Relaxed structures from a DFT study of these cases:
- MoCl5 adsorbed on a full inhibitor layer of 1-hexyne (bound by BuCCH → C6H9* + ½ H2; 5.4 per nm²) on bare W(110)
- the reaction MoCl5 → MoCl4* + Cl* at a full inhibitor layer of 1-hexyne (bound by BuCCH → C6H9* + ½ H2; 5.4 per nm²) on bare W(110)
- MoCl5 adsorbed on a full inhibitor layer of 1-hexyne (bound by BuCCH → C6H9* + ½ H2; 5.4 per nm²), less one molecule per cell, on bare W(110)
- the reaction MoCl5 → MoCl4* + Cl* at a full inhibitor layer of 1-hexyne (bound by BuCCH → C6H9* + ½ H2; 5.4 per nm²), less one molecule per cell, on bare W(110)

They can include metastable forms and reference structures, such as a clean host or a free molecule. Learned potentials proposed many of the starting structures, and made any amorphous part.

A slab (C48H72W84), relaxed in r2SCAN+rVV10 with the first 42 atoms held:
204
Lattice="12.9382 0 0 -5.9863 11.47 0 0 0 27.5" pbc="T T F"
W 3.862 0.273 6
W 11.586 0.819 6
W 6.373 1.365 6
W 1.159 1.912 6
W 8.883 2.458 6
W 3.669 3.004 6
W -1.545 3.55 6
W 6.179 4.096 6
W 0.965 4.643 6
W 8.69 5.189 6
W 3.476 5.735 6
W -1.738 6.281 6
W 5.986 6.827 6
W 0.772 7.374 6
W 8.497 7.92 6
W 3.283 8.466 6
W -1.931 9.012 6
W 5.793 9.558 6
W 0.579 10.104 6
W -4.635 10.651 6
W 3.09 11.197 6
W 0 0 8.235
W 7.724 0.546 8.235
W 2.51 1.092 8.235
W 10.235 1.639 8.235
W 5.021 2.185 8.235
W -0.193 2.731 8.235
W 7.531 3.277 8.235
W 2.317 3.823 8.235
W 10.042 4.37 8.235
W 4.828 4.916 8.235
W -0.386 5.462 8.235
W 7.338 6.008 8.235
W 2.124 6.554 8.235
W -3.09 7.101 8.235
W 4.635 7.647 8.235
W -0.579 8.193 8.235
W 7.145 8.739 8.235
W 1.931 9.285 8.235
W -3.283 9.832 8.235
W 4.441 10.378 8.235
W -0.772 10.924 8.235
W 11.592 0.811 10.441
W 1.141 1.913 10.445
W -1.561 3.554 10.448
W 0.972 4.634 10.448
W 3.467 5.748 10.445
W 3.304 8.46 10.437
W 5.786 9.564 10.438
W 0.578 10.099 10.446
W 3.854 0.277 10.457
W 6.371 1.365 10.529
W 8.886 2.456 10.478
W 3.649 2.995 10.495
W 6.17 4.098 10.481
W -1.73 6.275 10.481
W 5.998 6.811 10.45
W 0.784 7.375 10.495
W 8.487 7.924 10.468
W -1.927 9.01 10.533
W -4.628 10.662 10.502
W 3.086 11.184 10.483
W 8.688 5.19 10.555
W 10.229 1.597 12.643
W -0.184 2.735 12.582
W 2.282 3.881 12.625
W 2.158 6.541 12.638
W 4.628 7.647 12.593
W 7.125 8.734 12.643
W 7.726 0.483 12.728
W 2.523 1.106 12.74
W 4.978 2.159 12.734
W 10.094 4.265 12.748
W 4.792 4.881 12.65
W -0.366 5.469 12.668
W 1.939 9.273 12.672
W -3.339 9.792 12.727
W 4.507 10.388 12.668
W -0.757 10.912 12.747
W 6.917 11.465 12.69
W 7.53 3.271 12.806
W 7.224 5.998 12.757
W -3.098 7.077 12.8
W -0.569 8.113 12.752
C 0.686 1.326 14.01
C 8.572 1.766 13.989
C 5.719 3.499 14.012
C -2.052 5.576 13.999
C 8.023 7.32 14.001
C 3.738 9.062 13.967
C 0.226 9.416 14.007
C -2.538 11.07 14.001
C 1.393 2.528 14.165
C 3.036 7.871 14.214
C 4.142 0.771 14.308
C 9.295 2.929 14.302
C 6.368 4.705 14.324
C -1.379 6.764 14.316
C -4.267 8.526 14.289
C 0.963 10.57 14.289
H 2.117 4.285 15.164
C 1.73 3.284 15.429
H 2.795 6.257 15.601
C 2.665 7.346 15.59
H -4.23 10.202 15.578
C 4.389 1.219 15.742
C 9.581 3.319 15.745
H 6.296 6.293 15.734
H 1.592 7.519 15.718
C -4.185 9.119 15.689
C 1.362 10.945 15.707
H 7.243 0.552 15.832
H 4.357 2.307 15.762
H -0.284 3.935 15.814
H 9.406 4.39 15.85
C 6.495 5.219 15.759
C -1.187 7.193 15.765
H -1.236 8.281 15.815
H 2.441 10.761 15.789
H 10.655 3.181 15.911
H 5.418 0.973 16.011
H 2.54 2.791 15.964
H 7.541 5.126 16.075
H -0.162 6.932 16.052
H -3.203 8.903 16.119
H 6.674 8.848 16.173
C 0.535 3.45 16.36
H -3.178 6.682 16.432
H 2.398 0.791 16.471
H 4.541 4.676 16.501
H 0.176 2.451 16.641
H 7.73 2.618 16.593
H 4.467 7.711 16.731
C 7.652 8.701 16.651
H -0.462 10.302 16.655
C 3.439 0.655 16.793
H 9.074 1.505 16.798
C 8.804 2.566 16.813
C 5.593 4.573 16.804
C -2.143 6.579 16.779
C 3.396 7.939 16.794
H 3.314 9.03 16.776
H 0.84 9.147 16.783
C 0.618 10.217 16.816
H 5.79 3.498 16.871
H -1.956 5.505 16.862
H 7.723 7.636 16.9
H -2.411 11.044 16.898
H 1.014 5.314 17.304
C 0.913 4.263 17.593
H -5.244 10.605 17.619
H 1.906 3.946 17.934
C 7.736 9.55 17.913
H 3.605 2.434 17.972
H -2.093 8.333 18.011
C 3.663 1.352 18.13
H 8.876 4.237 18.147
H 2.924 6.29 18.078
H 5.591 6.294 18.085
C -1.981 7.25 18.139
C 2.794 7.376 18.08
H 1.71 7.544 18.055
H 6.771 0.396 18.167
C 9.079 3.16 18.189
C 5.806 5.223 18.169
C 0.982 10.789 18.178
H 2.064 10.69 18.33
H 10.147 3.065 18.409
H 6.869 5.152 18.431
H -4.221 9.403 18.38
H 4.687 1.16 18.47
H -1.067 4.455 18.458
H -0.953 7.1 18.492
H 5.653 9.419 18.467
C -0.066 4.139 18.751
H 8.943 6.858 18.835
H 1.647 1.141 18.894
C 6.636 9.256 18.916
H 7.199 2.584 19.099
H -0.132 3.106 19.099
H 3.905 4.682 19.077
C 2.675 0.947 19.213
C -2.965 6.759 19.191
H -0.848 10.248 19.202
C 8.27 2.533 19.314
C 4.974 4.62 19.293
H 6.681 8.216 19.251
C 0.232 10.143 19.333
H 5.214 3.566 19.443
H -2.799 5.707 19.432
C 3.355 7.948 19.373
H 3.269 9.037 19.398
H 0.452 9.075 19.4
H -3.237 11.351 19.443
H 8.529 1.481 19.45
H 4.408 7.697 19.496
H 0.241 4.758 19.597
H 6.711 9.893 19.801
H 2.849 1.502 20.137
H -2.878 7.332 20.118
H 5.15 5.139 20.237
H 2.817 7.553 20.238
H 8.441 3.047 20.263
H 0.499 10.599 20.289

A slab (C42Cl5H63MoW84, net moment 1.7 μB), relaxed in r2SCAN+rVV10 with the first 42 atoms held:
195
Lattice="12.9382 0 0 -5.9863 11.47 0 0 0 30" pbc="T T F"
W 3.862 0.273 6
W 11.586 0.819 6
W 6.373 1.365 6
W 1.159 1.912 6
W 8.883 2.458 6
W 3.669 3.004 6
W -1.545 3.55 6
W 6.179 4.096 6
W 0.965 4.643 6
W 8.69 5.189 6
W 3.476 5.735 6
W -1.738 6.281 6
W 5.986 6.827 6
W 0.772 7.374 6
W 8.497 7.92 6
W 3.283 8.466 6
W -1.931 9.012 6
W 5.793 9.558 6
W 0.579 10.104 6
W -4.635 10.651 6
W 3.09 11.197 6
W 0 0 8.235
W 7.724 0.546 8.235
W 2.51 1.092 8.235
W 10.235 1.639 8.235
W 5.021 2.185 8.235
W -0.193 2.731 8.235
W 7.531 3.277 8.235
W 2.317 3.823 8.235
W 10.042 4.37 8.235
W 4.828 4.916 8.235
W -0.386 5.462 8.235
W 7.338 6.008 8.235
W 2.124 6.554 8.235
W -3.09 7.101 8.235
W 4.635 7.647 8.235
W -0.579 8.193 8.235
W 7.145 8.739 8.235
W 1.931 9.285 8.235
W -3.283 9.832 8.235
W 4.441 10.378 8.235
W -0.772 10.924 8.235
W 3.86 0.28 10.422
W 11.6 0.809 10.441
W 5.779 9.566 10.437
W 6.378 1.375 10.512
W 1.161 1.908 10.465
W 8.89 2.459 10.474
W 3.661 3.003 10.48
W -1.547 3.55 10.461
W 6.176 4.102 10.484
W 0.977 4.636 10.455
W 3.467 5.751 10.451
W -1.726 6.274 10.482
W 5.998 6.814 10.455
W 0.78 7.381 10.511
W 8.483 7.921 10.46
W 3.291 8.468 10.453
W -1.944 8.998 10.501
W 0.562 10.11 10.469
W -4.632 10.648 10.479
W 3.079 11.187 10.493
W 8.693 5.19 10.56
W 2.528 1.074 12.646
W 10.229 1.6 12.629
W -0.172 2.738 12.618
W 2.314 3.865 12.639
W 4.813 4.885 12.644
W 4.627 7.653 12.604
W 7.131 8.759 12.613
W -3.293 9.856 12.631
W 4.991 2.133 12.692
W -0.365 5.484 12.682
W 2.153 6.544 12.661
W 1.928 9.277 12.712
W 4.507 10.391 12.678
W -0.807 10.897 12.665
W 6.931 11.468 12.685
W 7.68 0.496 12.757
W 7.554 3.274 12.82
W 10.084 4.285 12.756
W 7.234 6.019 12.771
W -3.088 7.102 12.781
W -0.602 8.155 12.776
C 0.798 1.322 13.959
C 8.575 1.773 13.993
C 5.691 3.45 13.999
C -2.062 5.612 13.995
C 8.046 7.376 13.988
C 3.718 9.065 13.963
C 0.169 9.509 14.002
C 1.523 2.505 14.144
C 3.033 7.859 14.224
C -4.194 8.576 14.185
C 9.359 2.893 14.316
C 6.405 4.624 14.305
C -1.387 6.792 14.337
C 0.871 10.676 14.325
H 2.729 3.962 15.163
H -3.687 10.333 15.329
C 2.003 3.16 15.413
C -4.028 9.302 15.508
H 2.873 6.216 15.603
C 2.831 7.313 15.631
H 6.782 9.641 15.581
C 9.815 3.172 15.748
H 10.804 3.632 15.697
H 0.496 4.649 15.778
C 6.654 5.027 15.758
H 7.645 5.485 15.831
C -1.222 7.221 15.791
H -1.247 8.31 15.834
C 1.176 11.076 15.764
H 6.837 0.642 15.905
H 2.267 11.089 15.859
H 2.596 2.429 15.977
H 5.943 5.825 16.006
H 1.822 7.568 15.97
H 10.414 1.132 16.105
H -0.206 6.944 16.097
H -3.257 8.823 16.111
H 9.158 3.925 16.195
H 4.867 7.721 16.205
H 0.072 3.037 16.343
C 0.898 3.754 16.275
C 7.578 9.303 16.262
H 7.106 3.021 16.393
H -3.241 6.684 16.351
H 7.345 8.259 16.508
H 12.665 0.445 16.605
C 9.874 1.932 16.632
C 3.861 7.847 16.626
H 0.809 9.143 16.644
H 1.488 0.5 16.652
H 3.719 8.931 16.731
H 8.863 1.552 16.806
H 5.496 3.545 16.838
C 6.535 3.883 16.759
C -2.229 6.635 16.777
H -2.021 5.572 16.938
C 0.585 10.194 16.853
H -0.508 10.286 16.865
C 0.602 0.188 17.209
C 7.58 10.167 17.515
H 2.416 4.571 17.552
C 1.442 4.082 17.657
H 11.597 2.494 17.787
H 3.98 6.094 17.87
H -2.343 8.452 17.943
Cl 4.023 1.121 18.007
C 10.556 2.21 17.968
H 8.031 4.793 18.001
H 0.394 5.932 18.047
C 3.775 7.166 17.984
H 0.57 0.774 18.129
C 7.06 4.299 18.13
C -2.193 7.378 18.111
H -4.491 9.93 18.137
H 6.701 9.909 18.114
H 1.651 3.144 18.177
H 2.244 10.476 18.18
C 1.151 10.561 18.22
H 6.918 0.145 18.428
H 10.915 0.122 18.419
H 10.084 3.077 18.446
H 2.749 7.237 18.365
C 0.537 4.951 18.509
H -1.194 7.292 18.546
H -0.449 4.5 18.648
H 6.391 5.05 18.564
H 5.777 7.669 18.649
H 7.913 2.392 18.694
H 8.695 7.004 18.711
C 10.513 1.014 18.908
C 4.743 7.758 18.997
C 7.21 3.128 19.088
C -3.23 6.878 19.104
H 9.489 0.791 19.216
H 6.254 2.634 19.246
H 0.838 8.637 19.169
H 4.539 8.82 19.162
H 9.85 5.816 19.324
C 0.605 9.692 19.343
H -0.479 9.788 19.424
H 0.976 5.106 19.497
H 11.103 1.192 19.808
Cl 3.867 3.713 20.033
H 4.671 7.247 19.957
H -3.169 7.429 20.043
H 7.575 3.455 20.064
Mo 3.437 1.384 20.2
H 1.034 9.972 20.306
Cl -3.029 10.545 20.32
Cl 1.303 1.85 20.779
Cl 5.052 1.165 21.734

A slab (C42Cl5H63MoW84, net moment 1.7 μB), relaxed in r2SCAN+rVV10 with the first 42 atoms held:
195
Lattice="12.9382 0 0 -5.9863 11.47 0 0 0 30" pbc="T T F"
W 3.862 0.273 6
W 11.586 0.819 6
W 6.373 1.365 6
W 1.159 1.912 6
W 8.883 2.458 6
W 3.669 3.004 6
W -1.545 3.55 6
W 6.179 4.096 6
W 0.965 4.643 6
W 8.69 5.189 6
W 3.476 5.735 6
W -1.738 6.281 6
W 5.986 6.827 6
W 0.772 7.374 6
W 8.497 7.92 6
W 3.283 8.466 6
W -1.931 9.012 6
W 5.793 9.558 6
W 0.579 10.104 6
W -4.635 10.651 6
W 3.09 11.197 6
W 0 0 8.235
W 7.724 0.546 8.235
W 2.51 1.092 8.235
W 10.235 1.639 8.235
W 5.021 2.185 8.235
W -0.193 2.731 8.235
W 7.531 3.277 8.235
W 2.317 3.823 8.235
W 10.042 4.37 8.235
W 4.828 4.916 8.235
W -0.386 5.462 8.235
W 7.338 6.008 8.235
W 2.124 6.554 8.235
W -3.09 7.101 8.235
W 4.635 7.647 8.235
W -0.579 8.193 8.235
W 7.145 8.739 8.235
W 1.931 9.285 8.235
W -3.283 9.832 8.235
W 4.441 10.378 8.235
W -0.772 10.924 8.235
W 3.859 0.281 10.425
W 11.601 0.808 10.442
W 5.78 9.566 10.439
W 6.376 1.375 10.513
W 1.161 1.909 10.468
W 8.889 2.458 10.474
W 3.66 3.002 10.484
W -1.547 3.549 10.46
W 6.174 4.102 10.485
W 0.977 4.634 10.454
W 3.467 5.752 10.453
W -1.726 6.273 10.482
W 5.999 6.815 10.455
W 0.781 7.38 10.51
W 8.485 7.92 10.462
W 3.291 8.469 10.453
W -1.943 8.998 10.503
W 0.562 10.109 10.471
W -4.631 10.648 10.481
W 3.078 11.186 10.493
W 8.693 5.189 10.56
W 10.226 1.597 12.63
W -0.175 2.735 12.618
W 2.31 3.869 12.648
W 4.814 4.887 12.647
W 4.629 7.654 12.602
W 7.135 8.76 12.62
W -3.294 9.853 12.634
W 2.53 1.072 12.653
W 4.991 2.136 12.697
W -0.365 5.479 12.676
W 2.154 6.549 12.658
W 1.927 9.277 12.717
W 4.509 10.393 12.678
W -0.811 10.897 12.667
W 6.934 11.467 12.689
W 7.673 0.493 12.756
W 7.55 3.273 12.82
W 10.083 4.278 12.755
W 7.236 6.02 12.768
W -3.086 7.1 12.786
W -0.602 8.153 12.775
C 0.796 1.322 13.969
C 8.568 1.768 13.989
C 5.69 3.454 14.006
C -2.06 5.602 13.99
C 8.051 7.373 13.986
C 3.724 9.07 13.965
C 0.164 9.506 14.004
C 1.518 2.506 14.146
C 3.047 7.86 14.224
C -4.186 8.57 14.196
C 9.349 2.888 14.315
C 6.407 4.629 14.305
C -1.372 6.776 14.328
C 0.861 10.675 14.327
H 2.527 4.145 15.094
C 1.974 3.223 15.389
H -3.718 10.312 15.379
C -4.027 9.269 15.537
H 2.956 6.196 15.565
C 2.877 7.287 15.622
H 6.772 9.504 15.611
C 9.793 3.161 15.749
H 10.802 3.576 15.709
H 0.062 4.143 15.756
C 6.671 5.047 15.751
H 7.673 5.48 15.811
C -1.169 7.166 15.787
C 1.162 11.079 15.765
H 2.251 11.156 15.844
H 6.763 0.622 15.922
H 2.721 2.61 15.907
H -1.174 8.253 15.865
H 5.984 5.869 15.988
H 1.862 7.498 15.975
H 10.308 1.106 16.144
H -0.155 6.856 16.067
H -3.235 8.799 16.122
H 9.163 3.946 16.177
H 4.897 7.78 16.183
C 0.835 3.607 16.325
C 7.582 9.211 16.297
H 7.05 3.032 16.407
H -3.191 6.694 16.398
H 12.585 0.326 16.588
C 3.897 7.813 16.631
H 7.4 8.159 16.553
H 0.929 9.116 16.612
H 1.406 0.431 16.659
C 9.793 1.933 16.653
H 0.372 2.679 16.675
H 8.767 1.595 16.826
C 6.53 3.926 16.774
C -2.166 6.566 16.772
H 3.694 8.874 16.827
H 5.479 3.636 16.888
H -2.009 5.486 16.851
C 0.651 10.147 16.854
H -0.444 10.176 16.905
C 0.521 0.102 17.208
H 1.489 5.471 17.162
C 1.326 4.444 17.501
C 7.535 10.089 17.539
H 4.142 5.973 17.721
Cl 3.999 1.134 17.797
H 11.52 2.499 17.782
H 2.304 4.072 17.823
C 3.885 7.019 17.932
C 10.482 2.219 17.981
H 8.122 4.749 17.952
H -2.146 8.305 18.044
H 0.459 0.702 18.118
C 7.116 4.343 18.118
C -2.025 7.22 18.142
H 6.652 9.813 18.124
H 2.334 10.599 18.098
H -4.54 9.885 18.179
C 1.246 10.515 18.209
H 2.868 6.995 18.339
H -0.614 4.774 18.432
H 6.876 0.039 18.503
H 10.837 0.136 18.469
H 10.02 3.095 18.452
H 6.525 5.167 18.533
H -1.001 7.071 18.503
H 5.865 7.602 18.604
H 7.751 2.362 18.721
C 0.389 4.436 18.698
H 8.891 6.891 18.847
C 10.449 1.042 18.945
C 4.836 7.583 18.976
H 1.288 8.51 19.027
C 7.183 3.204 19.121
H 0.307 3.431 19.118
C -3.019 6.697 19.166
H 4.562 8.608 19.243
H 9.431 0.832 19.28
H -2.912 5.618 19.309
C 0.922 9.505 19.299
H 6.184 2.852 19.369
H 0.769 5.083 19.491
H -0.154 9.437 19.467
H 11.058 1.238 19.829
H 4.822 6.982 19.886
Mo 3.522 1.169 20.035
Cl 3.69 3.534 20.026
Cl -2.681 10.285 19.998
H 7.66 3.519 20.052
H -2.878 7.182 20.132
H 1.387 9.782 20.247
Cl 1.407 1.329 20.806
Cl 5.238 1.004 21.468

A slab (C42Cl5H63MoW84, net moment 0.8 μB), relaxed in r2SCAN+rVV10 with the first 42 atoms held:
195
Lattice="12.9382 0 0 -5.9863 11.47 0 0 0 30" pbc="T T F"
W 3.862 0.273 6
W 11.586 0.819 6
W 6.373 1.365 6
W 1.159 1.912 6
W 8.883 2.458 6
W 3.669 3.004 6
W -1.545 3.55 6
W 6.179 4.096 6
W 0.965 4.643 6
W 8.69 5.189 6
W 3.476 5.735 6
W -1.738 6.281 6
W 5.986 6.827 6
W 0.772 7.374 6
W 8.497 7.92 6
W 3.283 8.466 6
W -1.931 9.012 6
W 5.793 9.558 6
W 0.579 10.104 6
W -4.635 10.651 6
W 3.09 11.197 6
W 0 0 8.235
W 7.724 0.546 8.235
W 2.51 1.092 8.235
W 10.235 1.639 8.235
W 5.021 2.185 8.235
W -0.193 2.731 8.235
W 7.531 3.277 8.235
W 2.317 3.823 8.235
W 10.042 4.37 8.235
W 4.828 4.916 8.235
W -0.386 5.462 8.235
W 7.338 6.008 8.235
W 2.124 6.554 8.235
W -3.09 7.101 8.235
W 4.635 7.647 8.235
W -0.579 8.193 8.235
W 7.145 8.739 8.235
W 1.931 9.285 8.235
W -3.283 9.832 8.235
W 4.441 10.378 8.235
W -0.772 10.924 8.235
W 3.884 0.258 10.441
W 11.63 0.799 10.449
W 0.956 4.631 10.436
W 3.431 5.762 10.41
W 5.981 6.828 10.43
W 3.274 8.476 10.441
W 5.815 9.547 10.403
W 6.413 1.408 10.49
W 1.168 1.897 10.467
W 8.891 2.451 10.506
W 3.652 3.001 10.46
W -1.552 3.532 10.479
W 6.146 4.111 10.457
W -1.723 6.278 10.506
W 0.758 7.39 10.525
W 8.494 7.907 10.489
W -1.932 8.987 10.513
W 0.61 10.098 10.501
W -4.625 10.637 10.474
W 3.1 11.205 10.504
W 8.675 5.174 10.592
W -0.125 2.714 12.624
W 2.27 3.866 12.62
W 4.689 4.929 12.571
W 2.087 6.534 12.597
W 4.587 7.657 12.569
W 4.512 10.287 12.561
W -0.709 11.051 12.567
W 2.557 1.07 12.665
W 4.958 2.186 12.656
W -0.4 5.49 12.669
W 7.156 6.062 12.747
W 7.132 8.737 12.667
W -3.301 9.816 12.682
W -5.928 11.45 12.725
W 7.796 0.637 12.796
W 10.47 1.435 12.765
W 10.045 4.2 12.791
W -3.105 7.041 12.797
W 1.932 9.336 12.821
W 7.281 3.474 12.884
W -0.677 8.278 12.975
C 8.931 2.464 13.614
C 0.892 1.368 13.95
C 5.461 3.536 14.037
C -2.076 5.559 13.987
C 8.023 7.273 14.02
C -1.641 9.757 13.996
C 1.561 2.571 14.234
C 3.172 7.677 14.176
C 3.662 8.999 14.166
C 6.042 4.781 14.333
C -4.2 8.435 14.283
C -2.15 10.98 14.323
C 8.732 3.546 14.441
C -1.402 6.705 14.417
Cl 6.227 10.235 14.801
Cl 0.771 8.939 14.893
Mo 3.664 10.91 14.89
Cl 7.501 0.468 15.243
Cl 10.961 1.53 15.255
H 3.412 5.935 15.337
H 1.758 6.474 15.275
C 2.795 6.836 15.384
H 4.267 1.229 15.488
C 3.798 0.251 15.644
C 1.855 3.079 15.64
H 1.893 4.174 15.63
C 6.034 5.358 15.739
H 5.613 6.368 15.687
C -4.035 8.941 15.708
H -4.17 10.025 15.712
H 2.756 0.459 15.918
H 2.861 2.749 15.92
C 9.033 3.926 15.852
H 10.123 3.909 15.938
C -1.109 6.99 15.892
H 8.753 4.969 16.002
H -0.047 6.776 16.045
H -1.196 8.066 16.049
H -2.997 8.775 16.005
H 7.057 5.506 16.078
H 6.946 8.256 16.327
H -0.552 10.555 16.414
H -0.135 3.047 16.455
H 0.704 1.524 16.573
H 4.201 4.546 16.56
C 0.843 2.607 16.678
H 5.561 3.471 16.671
C 2.956 7.492 16.749
C 7.956 8.328 16.74
H 8.79 2.018 16.815
C 5.275 4.523 16.768
H -2.959 6.337 16.799
H 2.458 8.46 16.773
C -1.466 11.016 16.793
H 4.018 7.711 16.915
H 7.39 3.053 16.978
C 8.482 3.05 16.973
C -1.888 6.307 17.005
H 8.258 7.302 16.974
H -1.612 5.25 17.087
H -2.088 10.207 17.187
Cl 3.913 10.635 17.273
H 5.477 1.323 17.517
H 1.354 6.402 17.662
H 2.915 5.644 17.85
H -5.309 10.186 17.759
C 4.883 0.496 17.925
C 2.412 6.614 17.863
C 7.909 9.157 18.019
C 1.238 2.936 18.11
H 1.293 4.023 18.236
C 5.547 5.01 18.186
H -1.858 8.091 18.191
H 3.974 0.944 18.344
H 2.247 2.554 18.304
C 9.018 3.499 18.324
H 10.113 3.464 18.29
H 5.239 6.058 18.275
C -1.602 7.033 18.32
H 6.63 5.003 18.356
H 8.756 4.546 18.506
H -0.524 7.015 18.517
H -4.028 9.208 18.464
H 5.903 8.616 18.609
H 0.634 10.878 18.618
H -0.752 2.724 18.949
H 0.216 1.259 19.032
C 6.913 8.607 19.029
C -0.307 11.265 19.018
C 0.26 2.348 19.119
H 5.161 3.125 19.185
H 3.776 4.211 19.164
C 2.552 7.255 19.236
H 8.793 1.579 19.292
C 4.863 4.174 19.259
H 7.158 7.578 19.306
H 2.03 8.214 19.271
H 9.507 6.542 19.374
H -0.868 10.423 19.434
C 8.515 2.622 19.461
H 7.425 2.668 19.534
C -2.35 6.48 19.523
H 3.601 7.45 19.471
H -2.101 5.432 19.702
H 5.921 0.472 19.84
H 6.895 9.205 19.942
H 2.145 6.615 20.021
H 0.542 2.594 20.144
H 5.121 4.526 20.26
H 8.927 2.933 20.423
H -2.108 7.042 20.426
